Relaxed structures: Sc3Rh2Ag

Films of Sc3Rh2Ag with (110) faces were cut to different thicknesses. Each has the bulk's composition, and bare surfaces. Indices refer to the conventional cell of the ordered crystal (P4/mmm). The in-plane lattice was held at the bulk's, and all atoms relaxed.

Sc3Rh2Ag (P4/mmm), relaxed in PBEsol:
{"group": "P4/mmm", "cell": {"a": 3.166, "c": 10.331}, "sites": [["Ag", "1d", 0.5, 0.5, 0.5], ["Rh", "2h", 0.5, 0.5, 0.1595], ["Sc", "1a", 0, 0, 0], ["Sc", "2g", 0, 0, 0.313]]}

Sc3Rh2Ag (P4/mmm), relaxed in r2SCAN+D3(BJ)-ATM:
{"group": "P4/mmm", "cell": {"a": 3.183, "c": 10.375}, "sites": [["Ag", "1d", 0.5, 0.5, 0.5], ["Rh", "2h", 0.5, 0.5, 0.1596], ["Sc", "1a", 0, 0, 0], ["Sc", "2g", 0, 0, 0.3129]]}

The (110) surface of Sc3Rh2Ag (P4/mmm), 4.5 Å film, relaxed in r2SCAN:
12
Lattice="10.4162 0 0 0 4.5159 0 0 0 15.2502" pbc="T T F"
Sc 0 2.258 6.459
Sc 3.155 2.258 6.459
Sc 7.262 2.258 6.459
Rh 1.657 0 6.691
Rh 8.759 0 6.691
Ag 5.208 0 6.756
Ag 5.208 2.258 8.495
Rh 1.657 2.258 8.559
Rh 8.759 2.258 8.559
Sc 0 0 8.791
Sc 3.155 0 8.791
Sc 7.262 0 8.791

The (110) surface of Sc3Rh2Ag (P4/mmm), 4.5 Å film, relaxed in PBEsol:
12
Lattice="10.3322 0 0 0 4.4767 0 0 0 15.2502" pbc="T T F"
Sc 0 2.238 6.46
Sc 3.14 2.238 6.461
Sc 7.192 2.238 6.461
Rh 1.644 0 6.704
Rh 8.688 0 6.704
Ag 5.166 0 6.766
Rh 1.644 2.238 8.546
Ag 5.166 2.238 8.484
Rh 8.688 2.238 8.546
Sc 0 0 8.79
Sc 3.14 0 8.789
Sc 7.192 0 8.789

The (110) surface of Sc3Rh2Ag (P4/mmm), 4.5 Å film, relaxed in r2SCAN+D3(BJ)-ATM:
12
Lattice="10.3777 0 0 0 4.5004 0 0 0 15.2502" pbc="T T F"
Sc 0 2.25 6.456
Sc 3.15 2.25 6.456
Sc 7.227 2.25 6.456
Rh 1.653 0 6.689
Rh 8.724 0 6.689
Ag 5.189 0 6.751
Ag 5.189 2.25 8.499
Rh 1.653 2.25 8.561
Rh 8.724 2.25 8.561
Sc 0 0 8.794
Sc 3.15 0 8.794
Sc 7.227 0 8.794

The (110) surface of Sc3Rh2Ag (P4/mmm), 6.8 Å film, relaxed in r2SCAN:
18
Lattice="10.4162 0 0 0 4.5159 0 0 0 17.5004" pbc="T T F"
Sc 0 2.258 6.436
Sc 3.179 2.258 6.457
Sc 7.237 2.258 6.457
Rh 1.678 0 6.655
Ag 5.208 0 6.688
Rh 8.738 0 6.655
Sc 0 0 8.75
Sc 3.186 0 8.75
Sc 7.23 0 8.75
Rh 1.633 2.258 8.75
Ag 5.208 2.258 8.75
Rh 8.784 2.258 8.75
Rh 1.678 0 10.845
Ag 5.208 0 10.812
Rh 8.738 0 10.845
Sc 3.179 2.258 11.044
Sc 7.237 2.258 11.044
Sc 0 2.258 11.065

The (110) surface of Sc3Rh2Ag (P4/mmm), 6.8 Å film, relaxed in PBEsol:
18
Lattice="10.3322 0 0 0 4.4767 0 0 0 17.5004" pbc="T T F"
Sc 0 2.238 6.45
Sc 3.162 2.238 6.474
Sc 7.17 2.238 6.474
Rh 1.663 0 6.672
Ag 5.166 0 6.709
Rh 8.669 0 6.672
Sc 0 0 8.75
Sc 3.173 0 8.75
Sc 7.159 0 8.75
Rh 1.621 2.238 8.75
Ag 5.166 2.238 8.75
Rh 8.711 2.238 8.75
Rh 1.663 0 10.828
Ag 5.166 0 10.792
Rh 8.669 0 10.828
Sc 3.162 2.238 11.027
Sc 7.17 2.238 11.027
Sc 0 2.238 11.05

The (110) surface of Sc3Rh2Ag (P4/mmm), 6.8 Å film, relaxed in r2SCAN+D3(BJ)-ATM:
18
Lattice="10.3777 0 0 0 4.5004 0 0 0 17.5004" pbc="T T F"
Sc 0 2.25 6.436
Sc 3.176 2.25 6.456
Sc 7.202 2.25 6.456
Rh 1.673 0 6.657
Ag 5.189 0 6.69
Rh 8.705 0 6.657
Sc 0 0 8.75
Sc 3.182 0 8.75
Sc 7.196 0 8.75
Rh 1.629 2.25 8.75
Ag 5.189 2.25 8.75
Rh 8.748 2.25 8.75
Rh 1.673 0 10.844
Ag 5.189 0 10.81
Rh 8.705 0 10.844
Sc 3.176 2.25 11.044
Sc 7.202 2.25 11.044
Sc 0 2.25 11.065

The (110) surface of Sc3Rh2Ag (P4/mmm), 9.0 Å film, relaxed in r2SCAN:
24
Lattice="10.4162 0 0 0 4.5159 0 0 0 19.7507" pbc="T T F"
Sc 0 2.258 6.416
Sc 3.171 2.258 6.445
Sc 7.245 2.258 6.445
Rh 1.679 0 6.682
Ag 5.208 0 6.665
Rh 8.737 0 6.682
Sc 0 0 8.74
Rh 1.65 2.258 8.727
Ag 5.208 2.258 8.669
Rh 8.767 2.258 8.727
Sc 3.228 0 8.754
Sc 7.188 0 8.754
Rh 1.65 0 11.024
Rh 8.767 0 11.024
Sc 0 2.258 11.011
Sc 3.228 2.258 10.996
Sc 7.188 2.258 10.996
Ag 5.208 0 11.082
Rh 1.679 2.258 13.068
Ag 5.208 2.258 13.086
Rh 8.737 2.258 13.068
Sc 0 0 13.334
Sc 3.171 0 13.306
Sc 7.245 0 13.306

The (110) surface of Sc3Rh2Ag (P4/mmm), 9.0 Å film, relaxed in PBEsol:
24
Lattice="10.3322 0 0 0 4.4767 0 0 0 19.7507" pbc="T T F"
Sc 0 2.238 6.439
Sc 3.156 2.238 6.47
Sc 7.176 2.238 6.47
Rh 1.664 0 6.711
Ag 5.166 0 6.696
Rh 8.668 0 6.711
Rh 1.639 2.238 8.733
Ag 5.166 2.238 8.682
Rh 8.693 2.238 8.733
Sc 0 0 8.752
Sc 3.213 0 8.767
Sc 7.119 0 8.767
Rh 1.639 0 11.018
Rh 8.693 0 11.018
Sc 0 2.238 10.999
Sc 3.213 2.238 10.984
Sc 7.119 2.238 10.984
Ag 5.166 0 11.069
Rh 1.664 2.238 13.04
Rh 8.668 2.238 13.04
Ag 5.166 2.238 13.054
Sc 0 0 13.312
Sc 3.156 0 13.281
Sc 7.176 0 13.281

The (110) surface of Sc3Rh2Ag (P4/mmm), 9.0 Å film, relaxed in r2SCAN+D3(BJ)-ATM:
24
Lattice="10.3777 0 0 0 4.5004 0 0 0 19.7507" pbc="T T F"
Sc 0 2.25 6.419
Sc 3.169 2.25 6.449
Sc 7.209 2.25 6.449
Rh 1.675 0 6.686
Ag 5.189 0 6.673
Rh 8.703 0 6.686
Sc 0 0 8.743
Rh 1.644 2.25 8.731
Ag 5.189 2.25 8.684
Rh 8.733 2.25 8.731
Sc 3.222 0 8.759
Sc 7.156 0 8.759
Rh 1.644 0 11.019
Rh 8.733 0 11.019
Sc 0 2.25 11.007
Sc 3.222 2.25 10.992
Sc 7.156 2.25 10.992
Ag 5.189 0 11.066
Rh 1.675 2.25 13.064
Ag 5.189 2.25 13.078
Rh 8.703 2.25 13.064
Sc 0 0 13.331
Sc 3.169 0 13.302
Sc 7.209 0 13.302
